Relaxed crystal structures

Ti3Cd (Pm-3m), no spin, relaxed in r2SCAN+rVV10:
{"group": "Pm-3m", "cell": {"a": 4.12}, "sites": [["Cd", "1a", 0, 0, 0], ["Ti", "3c", 0, 0.5, 0.5]]}

Zr3Cd (Pm-3m), no spin, relaxed in r2SCAN+rVV10:
{"group": "Pm-3m", "cell": {"a": 4.434}, "sites": [["Cd", "1a", 0, 0, 0], ["Zr", "3c", 0, 0.5, 0.5]]}

Hf4Cd2N (Fd-3m), relaxed in r2SCAN+rVV10:
{"group": "Fd-3m", "origin": 2, "cell": {"a": 12.623}, "sites": [["Hf", "16c", 0, 0, 0], ["Hf", "48f", 0.4454, 0.125, 0.125], ["Cd", "32e", 0.2138, 0.2138, 0.2138], ["N", "16d", 0.5, 0.5, 0.5]]}
